Relaxed structures from a DFT study of the etch step (*N)2(*NH)SiF + HF(g) + H2O(g) → (*N)(*NH)SiF2 + *NH + H2O(g) (HF breaking the Si-N back bond (to *N), with H2O as the proton's relay) on amorphous Si3N4 with 4.3 NH2 and 4.3 NH per nm²

They can include metastable forms, forms that only their symmetry keeps from distorting, and reference structures, such as a clean host or a free molecule. Many lattices were held, and may come from another functional. Learned potentials proposed many of the starting structures, and made any amorphous part.

A slab (2 F, 29 H, 45 N, 1 O and 31 Si atoms), relaxed in r2SCAN+rVV10 with the first 39 atoms held:
108
Lattice="10.7284 0 0 0.5929 10.8538 0 0 0 22.5" pbc="T T F"
H 2.188 4.547 6
H 5.754 2.33 6.18
H 10.494 4.261 6.169
H 3.997 7.335 6.398
H 6.981 8.052 6.418
H 3.483 2.948 6.589
H 6.258 10.457 6.727
H 5.228 4.859 6.786
Si 1.007 4.577 6.898
H 1.956 8.568 7.009
H 10.335 1.802 7.179
N 3.734 6.919 7.282
Si 5.192 1.868 7.478
N 3.711 2.662 7.536
N 8.811 6.255 7.483
H 2.967 10.382 7.474
N 5.474 0.144 7.553
H 8.732 0.884 7.606
H 11.187 8.916 7.608
N 0.959 6.191 7.706
Si 7.428 7.49 7.714
N 8.138 0.096 7.828
Si 4.791 5.75 7.882
Si 2.231 7.385 7.867
N 10.335 8.554 8.019
N 1.193 3.546 8.275
Si 10.277 6.88 8.401
N 3.258 10.443 8.433
Si 10.619 2.415 8.501
N 6.178 6.616 8.522
Si 6.697 0.455 8.707
N 6.376 2.136 8.839
Si 2.889 3.427 8.774
Si 9.291 9.658 8.783
Si 8.696 4.95 8.914
N 7.897 8.588 8.904
N 9.094 3.269 8.985
N 3.942 4.813 9.137
N 2.371 7.853 9.543
Si 2.254 0.789 9.612
N 0.543 1.147 9.576
Si 3.489 9.261 9.632
N 9.802 5.96 9.786
Si 7.505 3.016 9.876
N 7.272 4.736 9.897
N 3.103 2.235 9.974
N 4.976 8.621 9.996
Si 6.634 8.917 10.035
Si 6.418 6.19 10.219
N 7.076 10.539 10.347
N 9.65 10.523 10.294
Si 3.898 5.11 10.81
N 3.461 10.582 10.813
Si 10.513 0.28 10.91
Si 1.954 7.08 11.097
N 6.998 7.595 11.111
N 2.28 5.359 11.258
N 5.002 6.274 11.251
N 7.85 2.445 11.482
Si 10.033 5.746 11.452
Si 8.425 10.357 11.474
Si 3.59 2.47 11.595
N 4.576 3.784 11.563
Si 4.716 7.94 11.617
N 0.961 9.685 11.604
N 11.102 7.063 11.745
N 10.538 4.124 11.843
N 3.032 7.999 12.145
N 10.464 1.353 12.29
Si 9.425 2.788 12.301
N 8.944 8.86 12.324
Si 4.312 10.671 12.315
H 5.096 4.033 12.391
Si 1.46 4.265 12.374
Si 10.614 8.578 12.397
N 4.644 1.339 12.516
N 2.165 2.674 12.515
N 8.717 6.022 12.504
Si 7.917 7.507 12.538
N 5.249 9.288 12.6
N 7.49 0.382 12.875
Si 6.616 1.841 12.883
Si 2.108 9.348 12.856
Si 1.233 1.402 13.235
H 8.594 5.309 13.225
F 6.39 3.428 13.293
N 2.894 10.815 13.339
H 5.806 9.132 13.437
H 4.351 1.653 13.474
H 8.039 10.665 13.708
N 9.024 3.272 13.92
N 1.741 4.945 13.948
N 0.814 8.8 13.869
H 1.685 5.955 14.003
N 7.048 7.661 14.031
H 6.492 6.864 14.32
H 8.247 2.894 14.445
F 6.278 1.565 14.525
H 9.852 3.211 14.51
H 3.398 3.647 14.615
H 0.885 8.131 14.624
H 1.218 4.527 14.711
N 0.819 1.913 14.831
H 7.62 7.953 14.815
O 3.794 2.822 14.954
H 4.712 3.012 15.182
H 0.131 1.324 15.288
H 1.643 1.971 15.424

A slab (2 F, 29 H, 45 N, 1 O and 31 Si atoms), relaxed in r2SCAN+rVV10 with the first 39 atoms held:
108
Lattice="10.7284 0 0 0.5929 10.8538 0 0 0 22.5" pbc="T T F"
H 2.188 4.547 6
H 5.754 2.33 6.18
H 10.494 4.261 6.169
H 3.997 7.335 6.398
H 6.981 8.052 6.418
H 3.483 2.948 6.589
H 6.258 10.457 6.727
H 5.228 4.859 6.786
Si 1.007 4.577 6.898
H 1.956 8.568 7.009
H 10.335 1.802 7.179
N 3.734 6.919 7.282
Si 5.192 1.868 7.478
N 3.711 2.662 7.536
N 8.811 6.255 7.483
H 2.967 10.382 7.474
N 5.474 0.144 7.553
H 8.732 0.884 7.606
H 11.187 8.916 7.608
N 0.959 6.191 7.706
Si 7.428 7.49 7.714
N 8.138 0.096 7.828
Si 4.791 5.75 7.882
Si 2.231 7.385 7.867
N 10.335 8.554 8.019
N 1.193 3.546 8.275
Si 10.277 6.88 8.401
N 3.258 10.443 8.433
Si 10.619 2.415 8.501
N 6.178 6.616 8.522
Si 6.697 0.455 8.707
N 6.376 2.136 8.839
Si 2.889 3.427 8.774
Si 9.291 9.658 8.783
Si 8.696 4.95 8.914
N 7.897 8.588 8.904
N 9.094 3.269 8.985
N 3.942 4.813 9.137
N 2.371 7.853 9.543
N 0.525 1.119 9.54
Si 2.244 0.788 9.611
Si 3.477 9.259 9.627
Si 7.527 3.02 9.848
N 9.816 5.942 9.782
N 7.273 4.736 9.904
N 3.049 2.252 10.005
N 4.967 8.628 10.014
Si 6.634 8.921 10.046
Si 6.418 6.198 10.212
N 7.081 10.54 10.344
N 9.638 10.526 10.313
Si 3.917 5.091 10.827
N 3.36 10.541 10.813
Si 10.54 0.232 10.883
Si 1.934 7.089 11.096
N 7.028 7.584 11.086
N 2.301 5.379 11.279
N 5.013 6.271 11.254
N 8.087 2.526 11.416
Si 10.033 5.771 11.452
Si 8.396 10.435 11.504
Si 3.589 2.439 11.638
N 4.573 3.766 11.605
Si 4.673 7.927 11.625
N 0.924 9.651 11.63
N 11.072 7.084 11.744
N 10.61 4.179 11.866
Si 9.666 2.774 12.101
N 10.599 1.341 12.232
N 2.996 7.98 12.165
N 4.511 1.205 12.344
Si 4.242 10.625 12.298
H 5.159 3.99 12.396
Si 1.527 4.321 12.439
Si 10.559 8.588 12.425
N 8.889 8.915 12.388
N 8.746 6.056 12.541
Si 7.887 7.539 12.539
N 2.193 2.731 12.622
N 5.218 9.251 12.602
H 8.135 5.276 12.768
N 7.543 0.547 12.888
Si 2.062 9.312 12.889
Si 7.346 2.247 13.096
F 6.739 3.823 13.105
Si 1.304 1.389 13.268
H 4.81 1.46 13.284
N 2.855 10.754 13.374
H 5.685 9.088 13.49
H 7.954 10.821 13.7
N 8.932 2.838 13.795
N 0.76 8.774 13.898
N 1.714 5.07 13.984
H 1.668 6.082 13.996
N 6.972 7.602 14.013
H 8.86 3.778 14.176
H 6.38 6.801 14.216
F 6.383 2.013 14.444
H 9.513 2.29 14.435
H 0.809 8.115 14.661
H 3.311 3.939 14.847
H 1.19 4.689 14.763
H 7.536 7.79 14.834
N 0.786 1.835 14.861
H 4.506 3.035 15.237
H 0.463 1.033 15.397
H 1.575 2.232 15.376
O 3.612 3.284 15.501

A slab (2 F, 29 H, 45 N, 1 O and 31 Si atoms), relaxed in r2SCAN+rVV10 with the first 39 atoms held:
108
Lattice="10.7284 0 0 0.5929 10.8538 0 0 0 22.5" pbc="T T F"
H 2.188 4.547 6
H 5.754 2.33 6.18
H 10.494 4.261 6.169
H 3.997 7.335 6.398
H 6.981 8.052 6.418
H 3.483 2.948 6.589
H 6.258 10.457 6.727
H 5.228 4.859 6.786
Si 1.007 4.577 6.898
H 1.956 8.568 7.009
H 10.335 1.802 7.179
N 3.734 6.919 7.282
Si 5.192 1.868 7.478
N 3.711 2.662 7.536
N 8.811 6.255 7.483
H 2.967 10.382 7.474
N 5.474 0.144 7.553
H 8.732 0.884 7.606
H 11.187 8.916 7.608
N 0.959 6.191 7.706
Si 7.428 7.49 7.714
N 8.138 0.096 7.828
Si 4.791 5.75 7.882
Si 2.231 7.385 7.867
N 10.335 8.554 8.019
N 1.193 3.546 8.275
Si 10.277 6.88 8.401
N 3.258 10.443 8.433
Si 10.619 2.415 8.501
N 6.178 6.616 8.522
Si 6.697 0.455 8.707
N 6.376 2.136 8.839
Si 2.889 3.427 8.774
Si 9.291 9.658 8.783
Si 8.696 4.95 8.914
N 7.897 8.588 8.904
N 9.094 3.269 8.985
N 3.942 4.813 9.137
N 2.371 7.853 9.543
Si 2.251 0.797 9.611
N 0.533 1.138 9.566
Si 3.481 9.256 9.632
Si 7.493 3.036 9.819
N 9.806 5.96 9.785
N 7.27 4.741 9.881
N 3.075 2.263 9.999
N 4.979 8.644 10.026
Si 6.643 8.912 10.043
Si 6.428 6.203 10.217
N 7.102 10.532 10.345
N 9.642 10.51 10.32
Si 3.917 5.097 10.824
N 3.394 10.557 10.807
Si 10.513 0.268 10.905
Si 1.963 7.069 11.108
N 7.038 7.59 11.097
N 5.011 6.28 11.236
N 2.292 5.345 11.266
N 7.758 2.456 11.435
Si 10.031 5.745 11.451
Si 8.425 10.313 11.521
Si 3.634 2.455 11.625
N 4.629 3.797 11.645
Si 4.721 7.933 11.637
N 0.958 9.69 11.633
N 10.53 4.108 11.82
N 11.106 7.058 11.763
N 3.041 7.994 12.148
N 4.729 1.261 12.198
Si 4.376 10.693 12.22
N 10.452 1.364 12.27
Si 9.406 2.793 12.289
Si 6.444 1.717 12.439
Si 1.457 4.267 12.398
Si 10.625 8.574 12.441
N 8.944 8.847 12.379
N 8.704 5.997 12.491
N 2.211 2.688 12.585
H 4.943 4.101 12.561
Si 7.902 7.483 12.57
N 5.279 9.285 12.598
N 7.37 0.38 12.894
Si 2.141 9.355 12.851
Si 1.234 1.407 13.222
H 8.605 5.282 13.214
N 2.956 10.834 13.328
H 5.548 9.148 13.565
F 6.229 2.68 13.729
H 7.787 10.691 13.732
N 8.928 3.295 13.864
N 1.618 4.986 13.947
N 0.859 8.812 13.888
N 7.015 7.476 14.032
H 1.347 5.953 14.055
H 8.176 2.818 14.34
H 9.725 3.385 14.488
H 6.931 6.603 14.531
H 0.939 8.175 14.667
H 7.026 8.259 14.672
H 3.381 0.474 14.777
N 0.736 1.828 14.816
H 1.359 4.433 14.753
H 4.426 1.615 14.868
H 10.665 1.304 15.154
O 4.076 0.866 15.373
F 6.543 10.127 15.369
H 5.785 10.765 15.428
H 1.465 1.8 15.521

A slab (2 F, 29 H, 45 N, 1 O and 31 Si atoms), relaxed in r2SCAN+rVV10 with the first 39 atoms held:
108
Lattice="10.7284 0 0 0.5929 10.8538 0 0 0 22.5" pbc="T T F"
H 2.188 4.547 6
H 5.754 2.33 6.18
H 10.494 4.261 6.169
H 3.997 7.335 6.398
H 6.981 8.052 6.418
H 3.483 2.948 6.589
H 6.258 10.457 6.727
H 5.228 4.859 6.786
Si 1.007 4.577 6.898
H 1.956 8.568 7.009
H 10.335 1.802 7.179
N 3.734 6.919 7.282
Si 5.192 1.868 7.478
N 3.711 2.662 7.536
N 8.811 6.255 7.483
H 2.967 10.382 7.474
N 5.474 0.144 7.553
H 8.732 0.884 7.606
H 11.187 8.916 7.608
N 0.959 6.191 7.706
Si 7.428 7.49 7.714
N 8.138 0.096 7.828
Si 4.791 5.75 7.882
Si 2.231 7.385 7.867
N 10.335 8.554 8.019
N 1.193 3.546 8.275
Si 10.277 6.88 8.401
N 3.258 10.443 8.433
Si 10.619 2.415 8.501
N 6.178 6.616 8.522
Si 6.697 0.455 8.707
N 6.376 2.136 8.839
Si 2.889 3.427 8.774
Si 9.291 9.658 8.783
Si 8.696 4.95 8.914
N 7.897 8.588 8.904
N 9.094 3.269 8.985
N 3.942 4.813 9.137
N 2.371 7.853 9.543
Si 2.251 0.793 9.615
N 0.532 1.135 9.561
Si 3.485 9.26 9.636
Si 7.496 3.034 9.819
N 9.807 5.955 9.786
N 7.27 4.74 9.883
N 3.06 2.268 10.003
N 4.982 8.642 10.033
Si 6.645 8.909 10.045
Si 6.427 6.203 10.217
N 7.102 10.529 10.346
N 9.639 10.515 10.317
Si 3.918 5.102 10.823
N 3.409 10.561 10.807
Si 10.515 0.265 10.899
Si 1.959 7.07 11.107
N 7.051 7.582 11.089
N 5.012 6.284 11.241
N 2.295 5.345 11.273
N 7.768 2.448 11.43
Si 10.034 5.74 11.453
Si 8.423 10.321 11.518
Si 3.645 2.448 11.613
N 4.63 3.797 11.632
Si 4.705 7.938 11.641
N 0.954 9.679 11.615
N 10.541 4.106 11.83
N 11.103 7.056 11.762
N 4.738 1.262 12.183
N 3.03 7.991 12.153
N 10.464 1.362 12.263
Si 9.414 2.784 12.287
Si 4.369 10.698 12.254
Si 6.441 1.723 12.44
Si 1.467 4.266 12.407
Si 10.62 8.574 12.431
N 8.939 8.853 12.378
H 4.988 4.097 12.531
N 8.709 5.997 12.5
N 2.239 2.686 12.621
Si 7.903 7.483 12.561
N 5.275 9.276 12.614
Si 2.132 9.364 12.846
N 7.379 0.393 12.899
Si 1.239 1.382 13.229
H 8.606 5.277 13.217
N 2.936 10.831 13.312
H 5.393 9.131 13.61
F 6.257 2.745 13.686
H 7.744 10.685 13.709
N 8.942 3.284 13.868
N 0.846 8.818 13.878
N 1.65 4.983 13.958
H 1.428 5.965 14.05
N 7.012 7.476 14.033
H 8.205 2.785 14.344
H 3.35 2.596 14.373
H 9.749 3.359 14.482
H 7.041 6.628 14.581
H 7.036 8.279 14.646
H 0.924 8.19 14.666
N 0.726 1.822 14.816
H 1.334 4.456 14.762
F 5.104 0.158 15.068
H 4.55 0.956 15.094
H 10.64 1.306 15.131
O 3.823 2.35 15.198
H 4.574 2.956 15.221
H 1.449 1.744 15.524

A slab (2 F, 29 H, 45 N, 1 O and 31 Si atoms), relaxed in r2SCAN+rVV10 with the first 39 atoms held:
108
Lattice="10.7284 0 0 0.5929 10.8538 0 0 0 22.5" pbc="T T F"
H 2.188 4.547 6
H 5.754 2.33 6.18
H 10.494 4.261 6.169
H 3.997 7.335 6.398
H 6.981 8.052 6.418
H 3.483 2.948 6.589
H 6.258 10.457 6.727
H 5.228 4.859 6.786
Si 1.007 4.577 6.898
H 1.956 8.568 7.009
H 10.335 1.802 7.179
N 3.734 6.919 7.282
Si 5.192 1.868 7.478
N 3.711 2.662 7.536
N 8.811 6.255 7.483
H 2.967 10.382 7.474
N 5.474 0.144 7.553
H 8.732 0.884 7.606
H 11.187 8.916 7.608
N 0.959 6.191 7.706
Si 7.428 7.49 7.714
N 8.138 0.096 7.828
Si 4.791 5.75 7.882
Si 2.231 7.385 7.867
N 10.335 8.554 8.019
N 1.193 3.546 8.275
Si 10.277 6.88 8.401
N 3.258 10.443 8.433
Si 10.619 2.415 8.501
N 6.178 6.616 8.522
Si 6.697 0.455 8.707
N 6.376 2.136 8.839
Si 2.889 3.427 8.774
Si 9.291 9.658 8.783
Si 8.696 4.95 8.914
N 7.897 8.588 8.904
N 9.094 3.269 8.985
N 3.942 4.813 9.137
N 2.371 7.853 9.543
Si 2.251 0.797 9.611
N 0.533 1.138 9.567
Si 3.481 9.256 9.632
Si 7.493 3.036 9.819
N 9.806 5.959 9.785
N 7.27 4.741 9.882
N 3.074 2.264 9.999
N 4.98 8.644 10.026
Si 6.643 8.912 10.043
Si 6.428 6.204 10.217
N 7.102 10.532 10.346
N 9.641 10.509 10.32
Si 3.918 5.097 10.824
N 3.395 10.558 10.806
Si 10.513 0.268 10.905
Si 1.963 7.069 11.108
N 7.039 7.589 11.096
N 5.011 6.281 11.236
N 2.292 5.345 11.267
N 7.758 2.456 11.435
Si 10.03 5.744 11.451
Si 8.424 10.313 11.521
Si 3.634 2.456 11.625
N 4.63 3.798 11.644
Si 4.721 7.934 11.637
N 0.959 9.689 11.631
N 10.529 4.107 11.819
N 11.106 7.058 11.763
N 3.041 7.994 12.148
N 4.729 1.262 12.197
Si 4.376 10.693 12.219
N 10.452 1.364 12.271
Si 9.406 2.792 12.288
Si 6.443 1.717 12.439
Si 1.456 4.267 12.397
Si 10.624 8.574 12.44
N 8.943 8.847 12.381
N 8.704 5.996 12.491
N 2.212 2.69 12.586
H 4.947 4.101 12.559
Si 7.901 7.482 12.57
N 5.279 9.286 12.597
N 7.37 0.38 12.894
Si 2.141 9.356 12.85
Si 1.234 1.408 13.222
H 8.606 5.282 13.215
N 2.956 10.835 13.327
H 5.546 9.149 13.565
F 6.228 2.681 13.728
H 7.785 10.689 13.731
N 8.929 3.293 13.865
N 1.61 4.988 13.947
N 0.859 8.812 13.887
H 1.333 5.955 14.049
N 7.014 7.476 14.031
H 8.178 2.816 14.342
H 9.727 3.38 14.487
H 6.916 6.601 14.525
H 0.939 8.176 14.667
H 7.024 8.257 14.672
H 3.382 0.477 14.776
N 0.737 1.829 14.816
H 1.339 4.438 14.75
H 4.424 1.619 14.858
H 10.668 1.303 15.154
O 4.078 0.872 15.368
F 6.539 10.125 15.366
H 5.786 10.767 15.424
H 1.466 1.806 15.521

A slab (2 F, 27 H, 45 N and 31 Si atoms), relaxed in r2SCAN+rVV10 with the first 39 atoms held:
105
Lattice="10.7284 0 0 0.5929 10.8538 0 0 0 22.5" pbc="T T F"
H 2.188 4.547 6
H 5.754 2.33 6.18
H 10.494 4.261 6.169
H 3.997 7.335 6.398
H 6.981 8.052 6.418
H 3.483 2.948 6.589
H 6.258 10.457 6.727
H 5.228 4.859 6.786
Si 1.007 4.577 6.898
H 1.956 8.568 7.009
H 10.335 1.802 7.179
N 3.734 6.919 7.282
Si 5.192 1.868 7.478
N 3.711 2.662 7.536
N 8.811 6.255 7.483
H 2.967 10.382 7.474
N 5.474 0.144 7.553
H 8.732 0.884 7.606
H 11.187 8.916 7.608
N 0.959 6.191 7.706
Si 7.428 7.49 7.714
N 8.138 0.096 7.828
Si 4.791 5.75 7.882
Si 2.231 7.385 7.867
N 10.335 8.554 8.019
N 1.193 3.546 8.275
Si 10.277 6.88 8.401
N 3.258 10.443 8.433
Si 10.619 2.415 8.501
N 6.178 6.616 8.522
Si 6.697 0.455 8.707
N 6.376 2.136 8.839
Si 2.889 3.427 8.774
Si 9.291 9.658 8.783
Si 8.696 4.95 8.914
N 7.897 8.588 8.904
N 9.094 3.269 8.985
N 3.942 4.813 9.137
N 2.371 7.853 9.543
Si 2.233 0.791 9.617
N 0.518 1.137 9.57
Si 3.468 9.255 9.632
Si 7.532 3.031 9.786
N 9.794 5.951 9.784
N 7.254 4.731 9.863
N 3.077 2.245 10.008
Si 6.632 8.896 10.045
N 4.96 8.63 10.053
Si 6.42 6.188 10.214
N 7.046 10.532 10.342
N 9.603 10.563 10.324
Si 3.931 5.056 10.838
N 3.33 10.533 10.814
Si 10.499 0.272 10.923
Si 1.945 7.05 11.093
N 7.055 7.56 11.078
N 8.092 2.544 11.336
N 2.309 5.336 11.271
N 5.013 6.255 11.258
Si 10.036 5.74 11.443
Si 8.345 10.405 11.5
N 4.629 3.732 11.636
Si 4.653 7.904 11.641
N 0.903 9.664 11.622
Si 3.605 2.411 11.662
N 11.082 7.06 11.717
N 10.592 4.157 11.866
H 7.349 2.56 12.025
N 2.981 7.966 12.168
N 10.507 1.35 12.3
Si 9.561 2.806 12.275
N 8.888 8.916 12.349
Si 4.181 10.59 12.297
N 4.521 1.144 12.367
Si 1.512 4.272 12.439
Si 10.549 8.564 12.383
H 5.036 4.003 12.524
N 8.704 6.02 12.512
N 2.186 2.666 12.608
Si 7.891 7.525 12.55
N 5.2 9.23 12.641
N 7.258 0.386 12.938
Si 2.021 9.295 12.893
Si 1.24 1.359 13.316
Si 5.816 1.121 13.434
H 8.938 5.655 13.43
N 2.827 10.734 13.386
H 5.316 9.037 13.63
H 8.363 10.847 13.723
F 6.094 2.628 13.904
N 9.058 3.042 13.923
N 0.723 8.732 13.873
N 1.732 5.01 13.968
H 8.363 3.765 14.063
H 1.559 6 14.07
N 7.111 7.553 14.071
H 8.683 2.197 14.339
H 6.709 6.739 14.507
H 0.761 8.079 14.641
H 7.121 8.358 14.675
F 5.414 0.396 14.8
H 1.502 4.493 14.805
N 0.755 1.64 14.918
H 10.783 2.339 15.121
H 1.398 1.464 15.674

A slab (2 F, 27 H, 45 N and 31 Si atoms), relaxed in r2SCAN+rVV10 with the first 39 atoms held:
105
Lattice="10.7284 0 0 0.5929 10.8538 0 0 0 22.5" pbc="T T F"
H 2.188 4.547 6
H 5.754 2.33 6.18
H 10.494 4.261 6.169
H 3.997 7.335 6.398
H 6.981 8.052 6.418
H 3.483 2.948 6.589
H 6.258 10.457 6.727
H 5.228 4.859 6.786
Si 1.007 4.577 6.898
H 1.956 8.568 7.009
H 10.335 1.802 7.179
N 3.734 6.919 7.282
Si 5.192 1.868 7.478
N 3.711 2.662 7.536
N 8.811 6.255 7.483
H 2.967 10.382 7.474
N 5.474 0.144 7.553
H 8.732 0.884 7.606
H 11.187 8.916 7.608
N 0.959 6.191 7.706
Si 7.428 7.49 7.714
N 8.138 0.096 7.828
Si 4.791 5.75 7.882
Si 2.231 7.385 7.867
N 10.335 8.554 8.019
N 1.193 3.546 8.275
Si 10.277 6.88 8.401
N 3.258 10.443 8.433
Si 10.619 2.415 8.501
N 6.178 6.616 8.522
Si 6.697 0.455 8.707
N 6.376 2.136 8.839
Si 2.889 3.427 8.774
Si 9.291 9.658 8.783
Si 8.696 4.95 8.914
N 7.897 8.588 8.904
N 9.094 3.269 8.985
N 3.942 4.813 9.137
N 2.371 7.853 9.543
Si 2.23 0.791 9.616
N 0.514 1.14 9.575
Si 3.463 9.255 9.632
Si 7.531 3.034 9.787
N 9.806 5.943 9.781
N 7.252 4.733 9.859
N 3.075 2.245 10.01
Si 6.625 8.9 10.038
N 4.955 8.636 10.052
Si 6.421 6.192 10.214
N 7.043 10.532 10.342
N 9.596 10.564 10.325
Si 3.939 5.053 10.837
N 3.322 10.533 10.813
Si 10.491 0.273 10.923
Si 1.95 7.05 11.092
N 7.032 7.576 11.081
N 2.32 5.337 11.278
N 5.013 6.254 11.253
N 8.069 2.555 11.351
Si 10.039 5.735 11.448
Si 8.341 10.39 11.5
N 4.645 3.728 11.632
Si 4.668 7.903 11.644
N 0.892 9.663 11.62
Si 3.621 2.408 11.655
N 11.087 7.057 11.715
N 10.609 4.142 11.852
H 7.312 2.644 12.02
N 2.984 7.969 12.166
N 10.49 1.352 12.307
Si 9.536 2.828 12.28
N 8.883 8.895 12.342
Si 4.171 10.587 12.296
N 4.521 1.134 12.363
Si 1.516 4.278 12.436
Si 10.545 8.554 12.381
H 5.043 4.005 12.523
N 8.714 6.02 12.494
Si 7.883 7.499 12.548
N 2.209 2.674 12.613
N 5.194 9.234 12.654
N 7.266 0.382 12.934
Si 2.017 9.296 12.882
H 8.618 5.31 13.223
Si 1.242 1.387 13.274
Si 5.813 1.086 13.43
N 2.808 10.744 13.376
H 5.268 9.017 13.642
H 7.803 0.027 13.72
N 8.93 3.287 13.836
F 6.078 2.589 13.933
N 0.719 8.741 13.876
N 1.716 5.016 13.971
H 1.553 6.011 14.039
N 7.01 7.5 14.032
H 8.13 2.8 14.214
H 9.661 3.331 14.538
H 7.015 6.653 14.581
H 0.771 8.058 14.618
H 7.08 8.308 14.634
F 5.406 0.35 14.79
H 1.377 4.526 14.787
N 0.766 1.892 14.858
H 10.778 1.31 15.278
H 1.546 1.939 15.506

A slab (2 F, 27 H, 45 N and 31 Si atoms), relaxed in r2SCAN+rVV10 with the first 39 atoms held:
105
Lattice="10.7284 0 0 0.5929 10.8538 0 0 0 22.5" pbc="T T F"
H 2.188 4.547 6
H 5.754 2.33 6.18
H 10.494 4.261 6.169
H 3.997 7.335 6.398
H 6.981 8.052 6.418
H 3.483 2.948 6.589
H 6.258 10.457 6.727
H 5.228 4.859 6.786
Si 1.007 4.577 6.898
H 1.956 8.568 7.009
H 10.335 1.802 7.179
N 3.734 6.919 7.282
Si 5.192 1.868 7.478
N 3.711 2.662 7.536
N 8.811 6.255 7.483
H 2.967 10.382 7.474
N 5.474 0.144 7.553
H 8.732 0.884 7.606
H 11.187 8.916 7.608
N 0.959 6.191 7.706
Si 7.428 7.49 7.714
N 8.138 0.096 7.828
Si 4.791 5.75 7.882
Si 2.231 7.385 7.867
N 10.335 8.554 8.019
N 1.193 3.546 8.275
Si 10.277 6.88 8.401
N 3.258 10.443 8.433
Si 10.619 2.415 8.501
N 6.178 6.616 8.522
Si 6.697 0.455 8.707
N 6.376 2.136 8.839
Si 2.889 3.427 8.774
Si 9.291 9.658 8.783
Si 8.696 4.95 8.914
N 7.897 8.588 8.904
N 9.094 3.269 8.985
N 3.942 4.813 9.137
N 2.371 7.853 9.543
Si 2.233 0.791 9.617
N 0.518 1.138 9.569
Si 3.468 9.256 9.632
Si 7.532 3.031 9.785
N 9.794 5.951 9.785
N 7.254 4.731 9.863
N 3.079 2.244 10.006
Si 6.632 8.896 10.045
N 4.96 8.63 10.052
Si 6.419 6.187 10.214
N 7.047 10.532 10.342
N 9.603 10.564 10.324
Si 3.93 5.056 10.838
N 3.33 10.533 10.814
Si 10.499 0.273 10.922
Si 1.945 7.05 11.093
N 7.054 7.56 11.078
N 8.089 2.544 11.337
N 2.307 5.335 11.271
N 5.012 6.255 11.258
Si 10.035 5.741 11.443
Si 8.346 10.407 11.499
N 4.628 3.732 11.636
Si 4.654 7.904 11.641
N 0.903 9.664 11.621
Si 3.605 2.411 11.66
N 11.082 7.06 11.72
N 10.59 4.158 11.868
H 7.346 2.575 12.025
N 2.981 7.966 12.167
N 10.507 1.35 12.298
Si 9.56 2.805 12.274
N 8.888 8.918 12.349
Si 4.181 10.59 12.298
N 4.52 1.145 12.368
Si 1.511 4.27 12.439
Si 10.55 8.565 12.382
H 5.031 4.004 12.525
N 8.704 6.022 12.514
N 2.183 2.663 12.6
Si 7.891 7.527 12.55
N 5.201 9.231 12.64
N 7.258 0.386 12.939
Si 2.021 9.295 12.891
Si 1.243 1.36 13.317
Si 5.816 1.123 13.433
H 8.941 5.66 13.432
N 2.826 10.733 13.388
H 5.327 9.035 13.627
H 8.355 10.837 13.724
F 6.096 2.632 13.899
N 9.058 3.031 13.924
N 0.723 8.734 13.875
N 1.731 4.988 13.975
H 8.389 3.778 14.074
H 1.546 5.972 14.106
N 7.101 7.558 14.067
H 8.641 2.193 14.314
H 6.736 6.733 14.517
H 0.767 8.066 14.63
H 7.142 8.353 14.683
F 5.417 0.401 14.802
H 1.542 4.442 14.804
N 0.796 1.675 14.918
H 10.737 2.26 15.153
H 1.267 1.241 15.693

A slab (2 F, 27 H, 45 N and 31 Si atoms), relaxed in r2SCAN+rVV10 with the first 39 atoms held:
105
Lattice="10.7284 0 0 0.5929 10.8538 0 0 0 22.5" pbc="T T F"
H 2.188 4.547 6
H 5.754 2.33 6.18
H 10.494 4.261 6.169
H 3.997 7.335 6.398
H 6.981 8.052 6.418
H 3.483 2.948 6.589
H 6.258 10.457 6.727
H 5.228 4.859 6.786
Si 1.007 4.577 6.898
H 1.956 8.568 7.009
H 10.335 1.802 7.179
N 3.734 6.919 7.282
Si 5.192 1.868 7.478
N 3.711 2.662 7.536
N 8.811 6.255 7.483
H 2.967 10.382 7.474
N 5.474 0.144 7.553
H 8.732 0.884 7.606
H 11.187 8.916 7.608
N 0.959 6.191 7.706
Si 7.428 7.49 7.714
N 8.138 0.096 7.828
Si 4.791 5.75 7.882
Si 2.231 7.385 7.867
N 10.335 8.554 8.019
N 1.193 3.546 8.275
Si 10.277 6.88 8.401
N 3.258 10.443 8.433
Si 10.619 2.415 8.501
N 6.178 6.616 8.522
Si 6.697 0.455 8.707
N 6.376 2.136 8.839
Si 2.889 3.427 8.774
Si 9.291 9.658 8.783
Si 8.696 4.95 8.914
N 7.897 8.588 8.904
N 9.094 3.269 8.985
N 3.942 4.813 9.137
N 2.371 7.853 9.543
N 0.524 1.111 9.529
Si 2.244 0.79 9.611
Si 3.477 9.259 9.628
Si 7.527 3.019 9.847
N 9.815 5.946 9.78
N 7.273 4.735 9.904
N 3.031 2.261 10.022
N 4.968 8.631 10.012
Si 6.636 8.921 10.045
Si 6.416 6.195 10.21
N 7.085 10.54 10.346
N 9.642 10.516 10.311
Si 3.915 5.089 10.829
N 3.361 10.542 10.814
Si 10.543 0.225 10.874
Si 1.939 7.086 11.098
N 7.025 7.583 11.086
N 2.3 5.377 11.28
N 5.011 6.271 11.25
N 8.094 2.517 11.406
Si 10.04 5.765 11.446
Si 8.402 10.429 11.503
N 4.574 3.768 11.61
Si 4.679 7.926 11.622
N 0.926 9.649 11.632
Si 3.584 2.447 11.656
N 10.622 4.172 11.839
N 11.076 7.079 11.75
Si 9.673 2.775 12.082
N 10.612 1.344 12.212
N 3.002 7.984 12.159
N 4.511 1.208 12.344
Si 4.249 10.626 12.296
H 5.131 4 12.421
Si 10.562 8.584 12.426
N 8.892 8.905 12.388
Si 1.525 4.333 12.461
N 8.751 6.047 12.536
Si 7.89 7.529 12.534
N 5.222 9.252 12.602
N 2.204 2.743 12.682
H 8.135 5.267 12.752
N 7.569 0.541 12.885
Si 2.068 9.31 12.885
Si 7.363 2.243 13.096
F 6.749 3.813 13.094
Si 1.298 1.38 13.26
H 4.847 1.462 13.273
N 2.86 10.755 13.374
H 5.698 9.092 13.485
H 7.981 10.818 13.699
N 8.951 2.844 13.778
N 0.766 8.779 13.901
N 1.641 5.106 13.985
H 1.406 6.087 14.031
N 6.965 7.583 14.005
H 8.877 3.787 14.152
H 6.34 6.799 14.165
F 6.42 1.996 14.443
H 9.54 2.299 14.417
H 0.819 8.124 14.667
H 1.339 4.616 14.815
H 7.538 7.697 14.833
N 0.696 1.735 14.858
H 0.372 0.884 15.314
H 1.407 2.132 15.464
